Relaxed crystal structures

In2GeSe (I-42d), relaxed in HSE06+D3:
{"group": "I-42d", "cell": {"a": 6.069, "c": 12.356}, "sites": [["In", "8d", 0.2293, 0.25, 0.125], ["Ge", "4a", 0, 0, 0], ["Se", "4b", 0, 0, 0.5]]}
